Relaxed crystal structures

VO2(OH) (Cc), relaxed in r2SCAN+D4:
{"group": "Ia", "cell": {"a": 7.2, "b": 4.722, "c": 5.383, "beta": 85.23}, "sites": [["V", "4a", 0, -0.0101, 0.06], ["O", "4a", 0.2492, 0.1516, 0.0034], ["O", "4a", 0.937, 0.1935, 0.299], ["O", "4a", 0.0679, 0.6954, 0.1857], ["H", "4a", 0.2415, 0.3558, 0.0267]]}

TiO(OH)2 (Amm2), relaxed in r2SCAN+D4:
{"group": "Amm2", "cell": {"a": 3.063, "b": 8.826, "c": 3.825}, "sites": [["Ti", "2a", 0, 0, 0.055], ["O", "2a", 0, 0, 0.5001], ["O", "4e", 0.5, 0.1497, 0.0062], ["H", "4e", 0.5, 0.2126, 0.7902]]}

VO(OH)2 (Amm2), relaxed in r2SCAN+D4:
{"group": "Amm2", "cell": {"a": 2.997, "b": 8.719, "c": 3.827}, "sites": [["V", "2a", 0, 0, 0], ["O", "2a", 0, 0, 0.4239], ["O", "4e", 0.5, 0.1495, 0.9246], ["H", "4e", 0.5, 0.2323, 0.1058]]}
